Relaxed point defects in SiBeO3 (P21)

Each is one defect in a periodic cell, named by the atoms that it adds and removes. Nearby atoms may have rearranged, and its site needn't be the most stable one. Unless it was free, the lattice is the bulk crystal's, which may come from another functional.

One Si vacancy (Be16O48Si15), relaxed in r2SCAN+rVV10:
79
Lattice="5.1482 0 8.7753 2.5952 -9.1338 -4.4447 5.2325 -18.2676 -26.5541" pbc="T T T"
O 7.165 -23.549 -26.222
O 5.666 -18.848 -25.735
O 7.599 -20.688 -24.37
Si 7.251 -20.59 -22.861
O 11.2 -25.825 -22.431
O 5.826 -16.737 -22.365
O 7.144 -19.011 -22.244
Be 5.752 -18.234 -22.079
O 9.824 -23.544 -21.88
O 8.433 -21.308 -21.927
Si 8.396 -22.915 -21.439
Be 4.764 -15.951 -21.391
O 10.253 -20.917 -20.069
O 5.045 -16.342 -19.949
O 8.039 -18.525 -19.848
Si 9.875 -20.685 -18.578
Si 4.713 -16.088 -18.44
Be 8.317 -18.216 -18.35
O 8.444 -21.28 -18.09
O 9.873 -19.056 -18.142
O 4.66 -14.455 -18.016
O 11.001 -21.349 -17.54
O 5.924 -16.739 -17.477
O 7.281 -18.966 -17.37
Be 7.515 -15.966 -17.053
Si 5.82 -18.34 -16.985
O 7.712 -16.257 -15.566
O 5.391 -14.018 -15.51
Si 7.247 -16.028 -14.105
Be 5.574 -13.69 -14.035
O 5.831 -16.698 -13.679
O 10.983 -21.228 -13.64
O 7.151 -14.457 -13.563
O 8.376 -16.713 -13.06
O 4.525 -14.416 -13.065
O 9.656 -18.967 -12.818
Be 4.851 -11.405 -12.594
Si 8.294 -13.777 -12.543
O 5.145 -11.707 -11.117
O 2.811 -9.454 -11.053
O 7.901 -13.979 -11.049
Be 8.186 -13.682 -9.569
Si 4.678 -11.466 -9.649
Be 3.015 -9.126 -9.593
O 8.477 -16.665 -9.123
O 4.588 -9.881 -9.129
O 5.791 -12.143 -8.586
O 7.198 -14.314 -8.487
Be 2.17 -6.824 -8.27
Si 5.728 -13.752 -8.102
Be 7.307 -11.471 -8.134
Si 5.599 -9.127 -8.025
O 2.289 -7.158 -6.818
O 7.589 -11.801 -6.686
O 5.002 -9.187 -6.591
Si 2.194 -6.916 -5.276
Si 7.233 -11.452 -5.202
Be 4.702 -8.535 -5.206
O 7.297 -9.895 -4.785
O 2.053 -5.302 -4.747
O 3.547 -7.48 -4.635
O 8.393 -12.178 -4.208
O 4.302 -9.843 -4.15
Si 8.284 -13.768 -3.752
Be 4.752 -6.789 -3.782
O 4.87 -7.154 -2.302
O 2.669 -4.836 -2.18
Si 4.573 -6.911 -0.813
Be 2.953 -4.524 -0.704
O 8.41 -12.13 -0.45
O 4.506 -5.328 -0.294
O 3.213 -2.966 -0.281
O 5.758 -7.619 0.136
O 7.125 -9.861 0.209
Be 2.128 -2.254 0.68
Si 5.792 -9.149 0.773
O 5.317 -4.891 2.18
Be 5.628 -4.583 3.645
Be 4.777 -2.301 5.013
